Relaxed structures from a DFT study of the coincidence interface of RuAl(110) with Ta-terminated WC-type TaN(0001)

They can include metastable forms and reference structures, such as a clean host or a free molecule. Learned potentials proposed many of the starting structures, and made any amorphous part.

A slab (Al47N60Ru47Ta80), relaxed in r2SCAN with the first 40 atoms held:
234
Lattice="5.9655 8.4365 0 -11.931 8.4365 0 0 0 30.3249" pbc="T T F"
N 0 0 22.883
N -2.386 1.687 22.883
N 0.298 2.953 22.883
N -4.772 3.375 22.883
N 2.983 4.218 22.883
N -2.088 4.64 22.883
N -7.159 5.062 22.883
N 0.597 5.906 22.883
N -4.474 6.327 22.883
N -9.545 6.749 22.883
N 3.281 7.171 22.883
N -1.79 7.593 22.883
N -6.86 8.015 22.883
N 0.895 8.858 22.883
N -4.176 9.28 22.883
N -9.246 9.702 22.883
N -1.491 10.546 22.883
N -6.562 10.967 22.883
N -3.878 12.233 22.883
N -6.264 13.92 22.883
Ta -0.696 1.547 24.325
Ta 1.988 2.812 24.325
Ta -3.082 3.234 24.325
Ta -0.398 4.499 24.325
Ta -5.468 4.921 24.325
Ta 2.287 5.765 24.325
Ta -2.784 6.187 24.325
Ta -7.855 6.609 24.325
Ta 4.971 7.03 24.325
Ta -0.099 7.452 24.325
Ta -5.17 7.874 24.325
Ta -10.241 8.296 24.325
Ta 2.585 8.718 24.325
Ta -2.486 9.14 24.325
Ta -7.556 9.561 24.325
Ta 0.199 10.405 24.325
Ta -4.872 10.827 24.325
Ta -2.187 12.092 24.325
Ta -7.258 12.514 24.325
Ta -4.574 13.78 24.325
Ru -3.653 3.64 7.03
Ru -0.709 3.642 7.011
Ru 2.33 3.658 7.008
Ru -9.629 7.877 7.01
Ru -6.64 7.866 7.019
Ru -3.649 7.877 7.02
Ru -0.673 7.863 7.032
Ru 2.272 7.861 7.006
Ru 5.31 7.875 7.001
Ru -6.65 12.103 7.019
Ru -3.665 12.088 7.018
Ru -0.663 12.094 7.017
Al 0.817 1.562 7.052
Al 0.806 5.738 7.066
Al -8.143 5.76 7.054
Al -5.13 5.765 7.063
Al -2.167 5.764 7.077
Al 3.798 5.781 7.067
Al -8.134 9.976 7.06
Al -5.161 9.981 7.056
Al -2.149 9.987 7.062
Al 0.817 9.98 7.079
Al 3.786 9.957 7.065
Al -5.157 14.197 7.069
Al 0.811 3.652 9.033
Al 3.789 7.872 9.031
Al -5.124 3.658 9.116
Al -2.177 3.655 9.124
Ru -6.642 5.763 9.125
Al -11.112 7.87 9.096
Al -8.168 7.864 9.105
Al -5.144 7.871 9.106
Al -2.139 7.879 9.126
Al 0.816 7.873 9.126
Ru -9.63 9.971 9.142
Ru -6.657 9.97 9.14
Ru -3.656 9.981 9.125
Al -8.126 12.088 9.112
Al -5.185 12.085 9.103
Al -2.159 12.089 9.096
Ru -3.673 14.187 9.141
Ru -0.678 1.537 9.153
Ru -3.642 5.77 9.154
Ru -0.671 5.775 9.161
Ru 2.305 5.764 9.164
Ru -0.659 9.986 9.156
Ru 2.312 9.979 9.169
Ru -6.65 14.205 9.166
Al 0.775 1.498 11.247
Ru 2.238 3.608 11.183
Ru -0.615 3.696 11.191
Al -8.128 5.763 11.207
Al -5.172 5.771 11.207
Ru 5.195 7.821 11.197
Ru -6.688 7.882 11.191
Ru -3.622 7.859 11.21
Ru 2.408 7.92 11.217
Al -5.138 9.973 11.202
Al -2.18 9.978 11.211
Ru -3.69 12.094 11.181
Ru -0.644 12.081 11.202
Al -2.107 1.614 11.266
Ru -3.643 3.678 11.276
Al 3.741 5.693 11.285
Al -2.143 5.775 11.281
Al 0.858 5.811 11.262
Ru -9.685 7.86 11.255
Ru -0.623 7.893 11.288
Al -8.159 9.973 11.262
Al 0.836 9.991 11.286
Ru -6.664 12.075 11.26
Al -5.164 14.185 11.272
Al -5.176 7.878 13.047
Al -2.186 12.095 13.045
Al -2.024 3.709 13.241
Al -8.295 12.062 13.225
Al -5.37 16.343 13.25
Al 0.808 3.626 13.275
Al -2.195 7.782 13.322
Al 1.04 7.846 13.277
Al -8.098 7.944 13.287
Al 0.768 12.008 13.319
Al -5.064 12.138 13.278
Ru -3.794 5.727 13.478
Ru -6.678 5.754 13.517
Ru -0.553 5.802 13.516
Ru 3.794 7.791 13.477
Ru -9.665 9.923 13.513
Ru -0.798 9.941 13.482
Ru -3.682 9.957 13.516
Ru 2.457 10.04 13.494
Ru -6.563 10.057 13.466
Ru -6.68 14.076 13.519
Ru -3.597 14.28 13.464
Ta -0.7 1.52 15.573
Ta 2.292 5.769 15.564
Ta -3.151 3.246 15.692
Ta -0.395 4.475 15.696
Ta -5.406 4.975 15.735
Ta -2.734 6.214 15.71
Ta -7.858 6.541 15.712
Ta 4.972 7.069 15.713
Ta -0.165 7.472 15.701
Ta -5.145 7.884 15.675
Ta -10.212 8.272 15.696
Ta 2.567 8.72 15.702
Ta -2.426 9.188 15.735
Ta -7.6 9.555 15.686
Ta 0.252 10.43 15.714
Ta -4.875 10.762 15.715
Ta -9.929 11.26 15.706
Ta -2.168 12.102 15.674
Ta -7.235 12.502 15.688
Ta -4.621 13.776 15.687
N 0.008 0.019 17.143
N -2.385 1.686 17.114
N 0.296 2.929 17.139
N 2.988 4.243 17.13
N 0.601 5.908 17.107
N 3.277 7.158 17.132
N -6.86 8.009 17.148
N -4.764 3.397 17.203
N -2.084 4.647 17.162
N -7.143 5.073 17.173
N -4.446 6.337 17.172
N -1.782 7.613 17.203
N 0.888 8.865 17.178
N -4.16 9.293 17.172
N -9.265 9.695 17.159
N -1.464 10.556 17.17
N -6.576 10.942 17.165
N -3.878 12.228 17.15
N -6.283 13.91 17.164
N -3.592 15.162 17.169
Ta -0.695 1.546 18.541
Ta 2.286 5.765 18.539
Ta 1.985 2.813 18.57
Ta -3.071 3.241 18.575
Ta -0.392 4.496 18.567
Ta -5.463 4.931 18.597
Ta -2.774 6.196 18.591
Ta -7.856 6.611 18.583
Ta 4.968 7.03 18.573
Ta -0.089 7.458 18.577
Ta -5.167 7.88 18.572
Ta -10.246 8.293 18.574
Ta 2.588 8.715 18.572
Ta -2.481 9.149 18.597
Ta -7.56 9.557 18.578
Ta 0.207 10.415 18.593
Ta -4.874 10.83 18.583
Ta -2.185 12.098 18.572
Ta -7.264 12.511 18.57
Ta -4.578 13.775 18.579
N -0.003 0.004 20.011
N -2.379 1.688 20.01
N 0.297 2.949 20.008
N -4.765 3.379 20.028
N 2.979 4.223 20.009
N -2.081 4.641 20.019
N -7.16 5.062 20.025
N 0.604 5.905 20.009
N -4.471 6.336 20.026
N 3.278 7.167 20.009
N -1.783 7.597 20.028
N -6.858 8.016 20.021
N 0.9 8.859 20.022
N -4.178 9.281 20.025
N -9.25 9.702 20.017
N -1.489 10.555 20.027
N -6.566 10.968 20.019
N -3.875 12.234 20.021
N -6.268 13.919 20.017
N -3.582 15.186 20.021
Ta -0.694 1.549 21.456
Ta 1.989 2.814 21.459
Ta -3.077 3.236 21.463
Ta -0.394 4.501 21.459
Ta -5.465 4.926 21.469
Ta 2.288 5.767 21.455
Ta -2.779 6.19 21.467
Ta -7.854 6.612 21.465
Ta 4.971 7.033 21.46
Ta -0.094 7.454 21.464
Ta -5.168 7.878 21.465
Ta -10.241 8.299 21.461
Ta 2.589 8.72 21.46
Ta -2.483 9.144 21.469
Ta -7.556 9.564 21.462
Ta 0.203 10.409 21.468
Ta -4.872 10.83 21.465
Ta -2.186 12.097 21.465
Ta -7.259 12.517 21.461
Ta -4.574 13.782 21.463

A slab (Al49N60Ru49Ta80), relaxed in r2SCAN with the first 40 atoms held:
238
Lattice="5.9655 8.4365 0 -11.931 8.4365 0 0 0 30.3249" pbc="T T F"
N 0 0 22.883
N -2.386 1.687 22.883
N 0.298 2.953 22.883
N -4.772 3.375 22.883
N 2.983 4.218 22.883
N -2.088 4.64 22.883
N -7.159 5.062 22.883
N 0.597 5.906 22.883
N -4.474 6.327 22.883
N -9.545 6.749 22.883
N 3.281 7.171 22.883
N -1.79 7.593 22.883
N -6.86 8.015 22.883
N 0.895 8.858 22.883
N -4.176 9.28 22.883
N -9.246 9.702 22.883
N -1.491 10.546 22.883
N -6.562 10.967 22.883
N -3.878 12.233 22.883
N -6.264 13.92 22.883
Ta -0.696 1.547 24.325
Ta 1.988 2.812 24.325
Ta -3.082 3.234 24.325
Ta -0.398 4.499 24.325
Ta -5.468 4.921 24.325
Ta 2.287 5.765 24.325
Ta -2.784 6.187 24.325
Ta -7.855 6.609 24.325
Ta 4.971 7.03 24.325
Ta -0.099 7.452 24.325
Ta -5.17 7.874 24.325
Ta -10.241 8.296 24.325
Ta 2.585 8.718 24.325
Ta -2.486 9.14 24.325
Ta -7.556 9.561 24.325
Ta 0.199 10.405 24.325
Ta -4.872 10.827 24.325
Ta -2.187 12.092 24.325
Ta -7.258 12.514 24.325
Ta -4.574 13.78 24.325
Ru 0.419 4.13 6.731
Al -7.195 6.207 6.695
Al 1.984 6.213 6.747
Al -1.048 2.012 6.822
Ru -5.602 4.111 6.788
Ru -2.587 4.088 6.759
Al -4.035 6.205 6.783
Al -1.114 6.213 6.81
Ru -11.491 8.337 6.814
Ru -8.6 8.334 6.793
Ru -5.589 8.288 6.77
Ru -2.587 8.329 6.781
Ru 0.417 8.308 6.772
Ru 3.431 8.338 6.76
Al 1.883 10.429 6.835
Al -10.021 10.477 6.821
Ru -8.458 12.538 6.766
Ru -5.548 12.525 6.837
Ru -2.625 12.504 6.814
Al -7.01 14.667 6.847
Al -7.041 10.399 6.85
Al -4.099 10.392 6.867
Al -1.088 10.418 6.861
Al -4.079 14.635 6.872
Ru -5.712 6.192 8.714
Al -1.065 4.115 8.823
Al 1.954 4.109 8.771
Ru 0.492 6.22 8.801
Al 1.96 8.338 8.838
Ru -2.547 2.008 8.895
Ru 0.434 1.99 8.922
Al -4.074 4.093 8.857
Ru -2.593 6.214 8.925
Ru 3.422 6.215 8.914
Al -10.03 8.311 8.938
Al -7.101 8.335 8.854
Al -4.102 8.321 8.872
Al -1.094 8.313 8.863
Al 4.898 8.327 8.876
Ru -8.546 10.429 8.929
Ru 0.407 10.423 8.932
Al -7.036 12.536 8.929
Al -1.153 12.493 8.912
Ru -8.556 6.196 8.95
Ru -5.571 10.432 8.954
Ru -2.594 10.405 8.951
Al -4.063 12.524 8.957
Ru -5.552 14.637 8.956
Al -4.471 6.252 10.637
Al -0.809 6.188 10.804
Ru 0.547 4.075 10.872
Ru 0.471 8.332 10.927
Al -1.048 1.966 11.015
Ru -5.603 4.083 10.981
Ru -2.525 4.105 10.996
Al 1.949 6.244 11.044
Ru -11.547 8.311 11.04
Ru -2.588 8.309 11.05
Ru 3.444 8.315 11.005
Ru -5.67 8.369 10.988
Al 1.973 10.429 10.993
Al -7.114 10.462 11.041
Ru -8.581 12.557 11.002
Al -7.107 6.18 11.119
Ru -8.519 8.285 11.05
Al -9.995 10.371 11.059
Al -4.08 10.449 11.071
Al -1.093 10.442 11.062
Ru -5.549 12.524 11.082
Ru -2.596 12.532 11.124
Al -7.042 14.636 11.06
Al -4.094 14.63 11.069
Al -2.796 6.187 12.216
Al -0.729 3.888 12.796
Al -4.204 3.994 12.942
Al -10.032 8.269 12.936
Al 1.946 8.302 12.947
Al -0.802 8.508 12.934
Al -7.127 12.589 12.927
Al -4.315 8.62 12.968
Al 1.954 4.151 13.144
Al 4.895 8.366 13.147
Al -1.02 12.562 13.129
Al -7.1 8.199 13.205
Al -4.11 12.42 13.223
Ru -5.344 6.252 13.317
Ru 0.602 10.41 13.265
Ru 0.529 1.941 13.398
Ru -2.474 2.017 13.357
Ru 0.372 6.209 13.383
Ru 3.403 6.277 13.381
Ru -8.602 10.408 13.436
Ru -2.494 10.4 13.45
Ru -5.823 10.472 13.382
Ru -5.644 14.63 13.428
Ru -2.75 14.579 13.397
Ru -2.336 4.863 14.056
Ru -2.551 7.529 14.051
Ta -0.729 1.525 15.616
Ta -5.473 4.92 15.629
Ta 2.23 5.77 15.619
Ta -5.232 7.932 15.635
Ta -10.199 8.303 15.615
Ta 2.548 8.686 15.617
Ta -7.233 12.533 15.61
Ta -6.943 15.408 15.647
Ta -3.16 3.116 15.693
Ta -0.381 4.435 15.66
Ta -7.766 6.652 15.681
Ta -0.177 7.45 15.672
Ta -7.473 9.602 15.692
Ta 0.123 10.404 15.71
Ta -4.816 10.887 15.672
Ta -9.899 11.192 15.659
Ta -2.236 12.174 15.679
Ta -4.493 13.836 15.684
Ta -2.479 9.258 15.785
Ta -2.822 6.154 16.008
N 0.296 2.918 17.133
N 0.562 5.895 17.125
N -9.506 6.766 17.132
N 3.264 7.148 17.107
N 0.877 8.855 17.15
N -9.222 9.716 17.127
N 3.557 10.092 17.134
N -6.533 10.987 17.132
N -8.944 12.654 17.099
N -6.244 13.939 17.123
N -5.96 16.861 17.101
N -7.149 5.082 17.158
N -4.541 6.327 17.211
N -6.834 8.049 17.178
N -4.172 9.309 17.175
N -1.513 10.577 17.212
N 1.168 11.784 17.177
N -3.861 12.275 17.18
N -2.067 4.603 17.266
N -1.782 7.584 17.274
Ta -0.696 1.529 18.544
Ta 2.284 5.757 18.542
Ta 4.969 7.032 18.544
Ta -10.234 8.303 18.539
Ta 2.579 8.701 18.544
Ta -7.255 12.527 18.538
Ta -3.083 3.217 18.588
Ta -0.39 4.478 18.58
Ta -5.477 4.919 18.58
Ta -7.846 6.629 18.574
Ta -0.095 7.447 18.587
Ta -5.17 7.892 18.582
Ta -2.483 9.149 18.621
Ta -7.55 9.578 18.572
Ta 0.196 10.404 18.589
Ta -4.869 10.851 18.577
Ta -9.939 11.248 18.55
Ta -2.183 12.117 18.585
Ta -4.57 13.799 18.569
Ta -2.783 6.178 18.683
N 0.304 2.941 20.01
N -2.079 4.619 20.049
N -7.157 5.072 20.024
N 0.603 5.898 20.017
N -4.492 6.332 20.045
N -9.543 6.764 20.01
N 3.282 7.167 19.999
N -6.858 8.027 20.021
N -11.926 8.434 19.998
N 0.9 8.853 20.021
N -4.182 9.291 20.032
N -9.247 9.704 20.005
N 3.581 10.108 20.01
N -1.492 10.557 20.037
N -6.563 10.983 20.01
N 1.191 11.808 20.028
N -3.877 12.247 20.021
N -8.943 12.656 19.998
N -6.267 13.925 20.003
N -1.781 7.6 20.056
Ta 4.972 7.032 21.449
Ta -0.693 1.544 21.451
Ta -3.079 3.228 21.467
Ta -0.391 4.496 21.465
Ta -5.469 4.924 21.468
Ta 2.291 5.764 21.451
Ta -2.782 6.187 21.488
Ta -7.854 6.617 21.462
Ta -0.092 7.452 21.469
Ta -5.171 7.882 21.47
Ta -10.24 8.301 21.451
Ta 2.589 8.715 21.454
Ta -2.484 9.147 21.477
Ta -7.556 9.57 21.459
Ta 0.202 10.406 21.467
Ta -4.872 10.836 21.463
Ta -9.939 11.25 21.452
Ta -2.187 12.1 21.467
Ta -7.258 12.52 21.451
Ta -4.574 13.788 21.458

A slab (Al48N60Ru48Ta80), relaxed in r2SCAN with the first 40 atoms held:
236
Lattice="5.9655 8.4365 0 -11.931 8.4365 0 0 0 30.3249" pbc="T T F"
N 0 0 22.883
N -2.386 1.687 22.883
N 0.298 2.953 22.883
N -4.772 3.375 22.883
N 2.983 4.218 22.883
N -2.088 4.64 22.883
N -7.159 5.062 22.883
N 0.597 5.906 22.883
N -4.474 6.327 22.883
N -9.545 6.749 22.883
N 3.281 7.171 22.883
N -1.79 7.593 22.883
N -6.86 8.015 22.883
N 0.895 8.858 22.883
N -4.176 9.28 22.883
N -9.246 9.702 22.883
N -1.491 10.546 22.883
N -6.562 10.967 22.883
N -3.878 12.233 22.883
N -6.264 13.92 22.883
Ta -0.696 1.547 24.325
Ta 1.988 2.812 24.325
Ta -3.082 3.234 24.325
Ta -0.398 4.499 24.325
Ta -5.468 4.921 24.325
Ta 2.287 5.765 24.325
Ta -2.784 6.187 24.325
Ta -7.855 6.609 24.325
Ta 4.971 7.03 24.325
Ta -0.099 7.452 24.325
Ta -5.17 7.874 24.325
Ta -10.241 8.296 24.325
Ta 2.585 8.718 24.325
Ta -2.486 9.14 24.325
Ta -7.556 9.561 24.325
Ta 0.199 10.405 24.325
Ta -4.872 10.827 24.325
Ta -2.187 12.092 24.325
Ta -7.258 12.514 24.325
Ta -4.574 13.78 24.325
Ru -9.261 8.085 6.919
Ru -6.246 8.068 6.932
Ru -6.278 12.303 6.919
Ru -3.263 12.286 6.932
Al -1.806 1.738 7.036
Al 1.176 1.757 6.999
Ru -3.268 3.855 6.999
Ru -0.327 3.859 6.988
Ru 2.674 3.863 6.96
Al -7.758 5.971 6.975
Al -4.758 5.961 7.011
Al -1.784 5.975 7.043
Al 1.177 5.956 7.036
Al 4.159 5.975 6.999
Ru -3.272 8.072 6.97
Ru -0.285 8.073 6.999
Ru 2.656 8.077 6.988
Ru 5.657 8.081 6.96
Al -7.751 10.182 6.97
Al -4.775 10.189 6.975
Al -1.775 10.179 7.011
Al 1.199 10.193 7.043
Ru -0.289 12.29 6.97
Al -4.768 14.4 6.97
Al -10.725 8.089 9.024
Al -7.762 8.073 8.974
Al -4.782 8.056 9.046
Al -7.742 12.307 9.024
Al -4.779 12.291 8.974
Al -1.799 12.274 9.046
Ru -0.3 1.762 9.104
Al -4.774 3.843 9.077
Al -1.793 3.859 9.118
Al 1.185 3.87 9.052
Ru -6.28 5.945 9.069
Ru -3.283 5.949 9.113
Ru -0.298 5.971 9.137
Ru 2.683 5.98 9.104
Al -1.791 8.061 9.077
Al 1.189 8.077 9.118
Al 4.167 8.088 9.052
Ru -9.236 10.202 9.059
Ru -6.265 10.178 9.063
Ru -3.297 10.164 9.069
Ru -0.301 10.167 9.113
Ru 2.685 10.189 9.137
Ru -6.253 14.42 9.059
Ru -3.282 14.396 9.063
Ru 2.689 3.894 11.145
Ru -9.197 8.076 11.107
Ru -6.333 8.069 11.118
Ru 5.672 8.112 11.145
Al -10.671 10.204 11.142
Ru -6.214 12.294 11.107
Ru -3.35 12.288 11.118
Al -7.689 14.422 11.142
Al -1.765 1.79 11.245
Ru -3.31 3.844 11.241
Ru -0.268 3.885 11.215
Al -7.773 5.922 11.172
Al -4.848 5.938 11.15
Al 1.218 6.008 11.245
Ru -3.291 8.023 11.176
Ru -0.327 8.062 11.241
Ru 2.715 8.103 11.215
Al -4.791 10.141 11.172
Al -7.744 10.221 11.168
Al -1.865 10.156 11.15
Ru -0.308 12.241 11.176
Al -4.761 14.439 11.168
Al -1.805 5.932 11.253
Al 1.178 10.15 11.253
Al -4.86 8.029 13.016
Al -10.695 8.116 13.013
Al -1.877 12.247 13.016
Al -7.713 12.335 13.013
Al -1.772 3.874 13.238
Al -7.752 8.075 13.241
Al 1.211 8.093 13.238
Al -4.769 12.293 13.241
Al -4.898 3.666 13.292
Al 1.336 4.014 13.256
Al -1.915 7.885 13.292
Al 4.318 8.232 13.256
Ru -0.047 1.874 13.393
Ru -3.562 5.853 13.428
Ru 2.936 6.092 13.393
Ru -0.58 10.071 13.428
Ru -6.394 5.877 13.484
Ru -0.232 5.96 13.533
Ru -3.411 10.096 13.484
Ru -9.151 10.216 13.474
Ru -6.278 10.218 13.472
Ru 2.751 10.178 13.533
Ru -6.169 14.434 13.474
Ru -3.296 14.436 13.472
Ta -10.252 8.269 15.64
Ta -7.269 12.487 15.64
Ta -0.81 1.487 15.691
Ta -3.101 3.289 15.704
Ta -0.421 4.447 15.694
Ta -5.369 4.995 15.723
Ta 2.173 5.705 15.691
Ta -2.697 6.251 15.705
Ta -7.796 6.601 15.682
Ta -0.118 7.507 15.704
Ta -5.126 7.912 15.657
Ta 2.562 8.666 15.694
Ta -2.386 9.213 15.723
Ta -7.548 9.577 15.674
Ta 0.285 10.469 15.705
Ta -4.813 10.819 15.682
Ta -10.013 11.145 15.695
Ta -2.143 12.13 15.657
Ta -4.565 13.796 15.674
Ta -7.031 15.363 15.695
N 2.957 4.189 17.137
N -6.845 8.027 17.142
N 5.94 8.407 17.137
N -9.263 9.684 17.138
N -6.559 10.954 17.135
N -3.862 12.245 17.142
N -6.28 13.902 17.138
N -3.576 15.172 17.135
N 0.255 2.905 17.164
N -4.744 3.414 17.208
N -2.077 4.654 17.183
N -7.12 5.096 17.153
N 0.55 5.896 17.169
N -4.426 6.359 17.16
N 3.238 7.124 17.164
N -1.761 7.632 17.208
N 0.906 8.872 17.183
N -4.137 9.314 17.153
N 3.533 10.114 17.169
N -1.443 10.577 17.16
Ta -0.711 1.526 18.577
Ta 1.975 2.796 18.57
Ta -3.076 3.243 18.591
Ta -0.404 4.489 18.584
Ta -5.454 4.945 18.591
Ta 2.272 5.744 18.577
Ta -2.769 6.207 18.592
Ta -7.848 6.621 18.569
Ta 4.957 7.014 18.57
Ta -0.094 7.462 18.591
Ta -5.156 7.895 18.563
Ta -10.251 8.281 18.551
Ta 2.579 8.707 18.584
Ta -2.472 9.163 18.591
Ta -7.558 9.558 18.565
Ta 0.214 10.425 18.592
Ta -4.865 10.839 18.569
Ta -2.173 12.114 18.563
Ta -7.268 12.5 18.551
Ta -4.575 13.777 18.565
N 0.294 2.942 20.02
N -4.767 3.386 20.032
N -2.085 4.645 20.029
N -7.156 5.071 20.018
N 0.594 5.901 20.025
N -4.468 6.345 20.024
N -9.546 6.75 20.009
N 3.276 7.16 20.02
N -1.784 7.604 20.032
N -6.854 8.021 20.012
N 0.898 8.863 20.029
N -4.174 9.289 20.018
N -9.251 9.692 20.01
N 3.577 10.12 20.025
N -1.485 10.563 20.024
N -6.563 10.969 20.009
N -3.871 12.239 20.012
N -8.95 12.642 20.014
N -6.268 13.91 20.01
N -5.968 16.861 20.014
Ta -0.695 1.544 21.462
Ta -3.079 3.237 21.469
Ta -0.395 4.499 21.466
Ta -5.465 4.93 21.467
Ta 2.288 5.762 21.462
Ta -2.78 6.194 21.468
Ta -7.853 6.614 21.459
Ta -0.096 7.456 21.469
Ta -5.167 7.882 21.461
Ta -10.241 8.295 21.456
Ta 2.587 8.717 21.466
Ta -2.482 9.148 21.467
Ta -7.556 9.563 21.457
Ta 0.203 10.412 21.468
Ta -4.87 10.832 21.459
Ta -9.942 11.245 21.459
Ta -2.185 12.1 21.461
Ta -7.258 12.513 21.456
Ta -4.573 13.782 21.457
Ta -6.959 15.463 21.459
